Relaxed structures: Pm-3m BaSnO3(110) on R-3c Ba3W2O9(01-12)

3 cells of BaSnO3(110) on 1 of Ba3W2O9(01-12), with [1-11] along [01-1-1]; the film is strained by +4.1% and +0.0% in the plane and −1.1% along its normal. The learned potential PET-MAD placed the film on the substrate, for up to three pairs of terminations. DFT then relaxed up to 6 Å on each side of the interface, with the rest of the substrate held and the rest of the film rigid, and the same atoms of each slab alone.

The interface (45 Ba, 135 O, 21 Sn and 16 W atoms), relaxed in r2SCAN+rVV10:
217
Lattice="7.4355 0 0 0 10.1004 0 0 0 56" pbc="T T F"
O 0.381 1.061 7.049
O 4.097 3.995 7.047
O 5.286 6.638 7.854
O 1.572 8.513 7.853
Ba 5.264 1.65 8.045
Ba 1.543 3.405 8.044
W 0.996 0.012 8.378
W 4.714 5.038 8.379
O 2.638 0.845 8.64
O 6.358 4.207 8.64
O 2.86 5.703 8.835
O 6.577 9.451 8.833
Ba 0.081 6.855 9.609
Ba 3.799 8.298 9.608
O 0.157 1.526 9.703
O 3.875 3.525 9.7
O 4.876 5.76 10.379
O 1.159 9.39 10.379
O 5.101 0.82 10.554
O 1.382 4.233 10.552
W 6.721 0.026 10.808
W 3.002 5.028 10.808
Ba 2.436 1.629 11.412
Ba 6.155 3.424 11.412
O 2.516 6.691 11.365
O 6.231 8.463 11.361
O 7.344 0.786 12.323
O 3.624 4.264 12.322
O 7.287 5.863 12.462
O 3.57 9.287 12.462
Ba 4.75 6.717 13.31
Ba 1.032 8.433 13.31
O 4.693 1.64 13.35
O 0.975 3.41 13.35
W 4.206 0 13.953
W 0.488 5.05 13.953
O 2.079 5.877 14.224
O 5.797 9.274 14.224
O 2.296 0.737 14.31
O 6.014 4.313 14.31
Ba 7.015 1.716 15.102
Ba 3.297 3.334 15.102
O 7.015 6.524 15.102
O 3.297 8.627 15.102
O 4.298 0.737 15.894
O 0.58 4.313 15.894
O 4.515 5.877 15.979
O 0.797 9.274 15.979
W 2.388 0 16.25
W 6.106 5.05 16.25
O 1.901 1.64 16.853
O 5.619 3.41 16.853
Ba 1.844 6.717 16.893
Ba 5.562 8.433 16.893
O 6.742 5.863 17.742
O 3.025 9.287 17.742
O 6.712 0.813 17.889
O 2.994 4.237 17.889
Ba 4.175 1.667 18.737
Ba 0.457 3.383 18.737
O 4.117 6.69 18.777
O 0.4 8.461 18.777
W 7.348 0 19.38
W 3.63 5.05 19.38
O 1.504 0.827 19.651
O 5.222 4.223 19.651
O 1.721 5.787 19.737
O 5.439 9.364 19.737
O 6.439 1.474 20.529
O 2.722 3.576 20.529
Ba 6.439 6.766 20.529
Ba 2.722 8.384 20.529
O 3.723 5.787 21.32
O 0.005 9.364 21.32
O 3.94 0.827 21.406
O 0.222 4.223 21.406
W 5.531 0 21.677
W 1.813 5.05 21.677
Ba 1.269 1.667 22.32
Ba 4.986 3.383 22.32
O 1.326 6.69 22.28
O 5.044 8.461 22.28
O 6.17 0.806 23.157
O 2.458 4.239 23.163
O 2.387 9.288 23.346
O 6.115 5.862 23.368
O 3.566 1.675 24.2
O 7.239 3.405 24.25
Ba 3.62 6.714 24.189
Ba 7.296 8.459 24.171
W 3.036 0.064 24.787
W 6.787 5.045 24.836
O 4.596 9.268 25.015
O 1.173 0.749 25.141
O 0.984 5.811 25.075
O 4.886 4.358 25.3
Ba 2.229 3.344 26.019
O 5.995 6.572 26.046
O 2.133 8.65 26.076
Ba 5.849 1.835 26.283
O 7.042 9.42 26.729
O 3.134 0.723 26.75
O 6.89 4.327 26.773
O 3.573 5.98 26.947
W 1.228 0.017 27.118
W 5.145 5.113 27.26
Ba 4.568 8.684 27.544
O 0.797 1.703 27.592
Ba 1.06 6.594 27.698
O 4.401 3.601 27.897
O 5.84 5.878 28.827
O 1.381 9.397 28.804
O 5.708 0.743 29.031
O 1.142 4.378 29.221
O 3.31 7.426 29.293
Ba 0.864 1.792 30.276
Ba 3.449 5.074 30.44
Sn 4.783 1.618 30.519
Sn 7.194 5.037 30.479
O 0.722 6.933 30.502
O 3.443 0.032 30.647
O 5.949 3.36 30.593
Sn 2.242 8.45 30.567
Ba 5.912 8.424 30.664
O 3.398 2.584 31.721
O 0.913 9.346 31.836
O 5.874 5.908 31.851
O 5.961 0.846 31.992
O 0.954 4.283 32.025
O 3.409 7.594 32.064
Sn 2.232 3.369 33.344
Ba 3.461 0.018 33.392
Sn 7.215 0.024 33.385
O 1.021 1.69 33.383
Ba 5.973 3.387 33.371
O 3.493 5.018 33.38
Ba 0.987 6.724 33.381
Sn 4.701 6.716 33.387
O 5.974 8.407 33.363
O 5.957 0.844 34.812
O 3.479 2.527 34.812
O 1 4.211 34.812
O 5.957 5.894 34.812
O 3.479 7.578 34.812
O 1 9.261 34.812
O 3.479 0.002 36.254
Ba 1 1.686 36.254
Sn 4.718 1.686 36.254
O 5.957 3.369 36.254
Ba 3.479 5.053 36.254
Sn 7.196 5.053 36.254
O 1 6.736 36.254
Sn 2.239 8.419 36.254
Ba 5.957 8.419 36.254
O 5.957 0.844 37.696
O 3.479 2.527 37.696
O 1 4.211 37.696
O 5.957 5.894 37.696
O 3.479 7.578 37.696
O 1 9.261 37.696
Ba 3.479 0.002 39.139
Sn 7.196 0.002 39.139
O 1 1.686 39.139
Sn 2.239 3.369 39.139
Ba 5.957 3.369 39.139
O 3.479 5.053 39.139
Ba 1 6.736 39.139
Sn 4.718 6.736 39.139
O 5.957 8.419 39.139
O 5.957 0.844 40.581
O 3.479 2.527 40.581
O 1 4.211 40.581
O 5.957 5.894 40.581
O 3.479 7.578 40.581
O 1 9.261 40.581
O 3.479 0.002 42.023
Ba 1 1.686 42.023
Sn 4.718 1.686 42.023
O 5.957 3.369 42.023
Ba 3.479 5.053 42.023
Sn 7.196 5.053 42.023
O 1 6.736 42.023
Sn 2.239 8.419 42.023
Ba 5.957 8.419 42.023
O 5.957 0.844 43.465
O 3.479 2.527 43.465
O 1 4.211 43.465
O 5.957 5.894 43.465
O 3.479 7.578 43.465
O 1 9.261 43.465
Ba 3.452 0.024 44.871
Sn 7.187 0.005 44.917
O 1.016 1.67 44.927
Sn 2.23 3.372 44.917
Ba 5.931 3.391 44.871
O 3.494 5.037 44.927
Sn 4.708 6.738 44.917
Ba 0.974 6.758 44.871
O 5.973 8.403 44.927
O 5.845 0.921 46.16
O 0.888 4.288 46.16
O 3.366 7.655 46.16
O 3.344 2.619 46.552
O 5.823 5.986 46.552
O 0.866 9.352 46.552
Sn 4.764 1.653 47.706
Sn 7.242 5.02 47.706
Sn 2.285 8.387 47.706
O 3.252 0.159 47.762
O 5.73 3.526 47.762
O 0.773 6.893 47.762
Ba 0.825 1.753 47.947
Ba 3.304 5.12 47.947
Ba 5.782 8.486 47.947
O 5.987 0.775 48.949
O 1.03 4.142 48.949
O 3.508 7.509 48.949

The strained slab of Pm-3m BaSnO3(110) alone (21 Ba, 63 O and 21 Sn atoms), relaxed in r2SCAN+rVV10:
105
Lattice="7.4355 0 0 0 10.1004 0 0 0 33.6" pbc="T T F"
O 5.988 0.774 6.99
O 1.031 4.141 6.99
O 3.509 7.508 6.99
Ba 0.837 1.741 7.978
Ba 3.316 5.108 7.979
Ba 5.793 8.475 7.978
O 3.281 0.134 8.195
Sn 4.776 1.639 8.237
O 5.76 3.501 8.196
Sn 7.255 5.006 8.237
O 0.801 6.868 8.195
Sn 2.297 8.372 8.237
O 3.363 2.604 9.398
O 5.842 5.971 9.398
O 0.886 9.338 9.399
O 5.861 0.906 9.78
O 0.904 4.274 9.781
O 3.382 7.64 9.78
O 1.021 1.663 11.021
Sn 2.243 3.359 11.018
O 3.501 5.029 11.021
Sn 4.721 6.726 11.018
O 5.979 8.396 11.021
Sn 7.199 10.093 11.018
Ba 3.464 0.013 11.062
Ba 5.943 3.38 11.063
Ba 0.986 6.747 11.063
O 5.965 0.834 12.474
O 3.487 2.518 12.474
O 1.008 4.201 12.474
O 5.965 5.885 12.474
O 3.487 7.568 12.474
O 1.008 9.251 12.474
Ba 1.008 1.676 13.916
Sn 4.726 1.676 13.916
O 5.965 3.359 13.916
Ba 3.487 5.043 13.916
Sn 7.205 5.043 13.916
O 1.008 6.726 13.916
Sn 2.248 8.41 13.916
Ba 5.965 8.41 13.916
O 3.487 10.093 13.916
O 5.965 0.834 15.359
O 3.487 2.518 15.359
O 1.008 4.201 15.359
O 5.965 5.885 15.359
O 3.487 7.568 15.359
O 1.008 9.251 15.359
O 1.008 1.676 16.801
Sn 2.248 3.359 16.801
Ba 5.965 3.359 16.801
O 3.487 5.043 16.801
Ba 1.008 6.726 16.801
Sn 4.726 6.726 16.801
O 5.965 8.41 16.801
Ba 3.487 10.093 16.801
Sn 7.205 10.093 16.801
O 5.965 0.834 18.243
O 3.487 2.518 18.243
O 1.008 4.201 18.243
O 5.965 5.885 18.243
O 3.487 7.568 18.243
O 1.008 9.251 18.243
Ba 1.008 1.676 19.685
Sn 4.726 1.676 19.685
O 5.965 3.359 19.685
Ba 3.487 5.043 19.685
Sn 7.205 5.043 19.685
O 1.008 6.726 19.685
Sn 2.248 8.41 19.685
Ba 5.965 8.41 19.685
O 3.487 10.093 19.685
O 5.965 0.834 21.127
O 3.487 2.518 21.127
O 1.008 4.201 21.127
O 5.965 5.885 21.127
O 3.487 7.568 21.127
O 1.008 9.251 21.127
Ba 3.46 0.014 22.533
Ba 5.939 3.381 22.533
Ba 0.982 6.748 22.533
O 1.024 1.66 22.589
Sn 2.238 3.362 22.579
O 3.503 5.027 22.589
Sn 4.716 6.729 22.579
O 5.981 8.394 22.589
Sn 7.195 10.096 22.579
O 5.853 0.911 23.822
O 0.896 4.278 23.822
O 3.375 7.645 23.822
O 3.352 2.609 24.214
O 5.831 5.976 24.214
O 0.874 9.343 24.214
O 3.26 0.149 25.424
Sn 4.772 1.643 25.368
O 5.739 3.516 25.424
Sn 7.251 5.01 25.368
O 0.782 6.883 25.424
Sn 2.294 8.377 25.368
Ba 0.833 1.743 25.61
Ba 3.312 5.11 25.61
Ba 5.79 8.477 25.61
O 5.995 0.765 26.611
O 1.038 4.132 26.611
O 3.516 7.499 26.611
